NbW2Mo9 (Immm)

NbW2Mo9 was derived from NbMo3 (Immm; itself a constructed crystal) by replacing 66.7% of the Nb by W in an ordered pattern.

How was it computed?
Structure relaxed by r2SCAN in our DFT code. Relaxed separately: PBEsol (our DFT code) and the machine-learned potential PET-OMAD-S.

Computing times, on virtual CPUs of a shared AMD EPYC server
Method | k-points | One run
r2SCAN (our DFT code) | 7×7×7 | 1.9 min on 1 CPU
PBEsol (our DFT code) | 7×7×7 | 75 s on 1 CPU
r2SCAN-L (VASP) | 7×7×7 | not given
r2SCAN+SOC (our DFT code) | 7×7×7 | 93 s on 4 CPUs
PET-OMAD-S | n/a | under 1 s on 1 CPU
One run is the wall time to compute the 12-atom cell from scratch, at fixed geometry with those k-points, plus any analysis of its bands, orbitals and charges, which differs between methods.

The density of states is a broadened average over interpolated bands, and can be 20% or more from the value at the Fermi level itself.

Where are the atoms?
{"space_group": "Immm (No. 71)", "abc_angstrom": [4.478, 8.947, 9.498], "angles": [90, 90, 90], "sites": [["W", "4i", 0, 0, 0.3336], ["Nb", "2a", 0, 0, 0], ["Mo", "2d", 0, 0.5, 0], ["Mo", "4j", 0.5, 0, 0.169], ["Mo", "8l", 0, 0.2519, 0.1674], ["Mo", "4h", 0, 0.2489, 0.5]]}

What does the calculation predict?
Property | Method and value
Formation energy (eV/atom) | r2SCAN gives −0.036, PBEsol gives −0.038, PET-OMAD-S gives −0.030
Volume per atom (Å³) | r2SCAN gives 15.85, PBEsol gives 15.55, PET-OMAD-S gives 15.55
Bulk modulus (GPa) | PBEsol gives 279, PET-OMAD-S gives 257
Density of states within 0.4 eV of E_F (states/eV per atom) | r2SCAN gives 0.54, PBEsol gives 0.58
Shear modulus (GPa) | PBEsol gives 128, PET-OMAD-S gives 94
Debye temperature from elasticity (K) | PBEsol gives 440, PET-OMAD-S gives 378

It has no band gap in r2SCAN, and the states at the Fermi level are mainly Mo d.

What is known of its stability?
At 0 K, r2SCAN finds no imaginary vibration at the zone centre. Its r2SCAN energy of mixing from NbMo3 and WMo3 in the Immm structure is −5 meV/atom.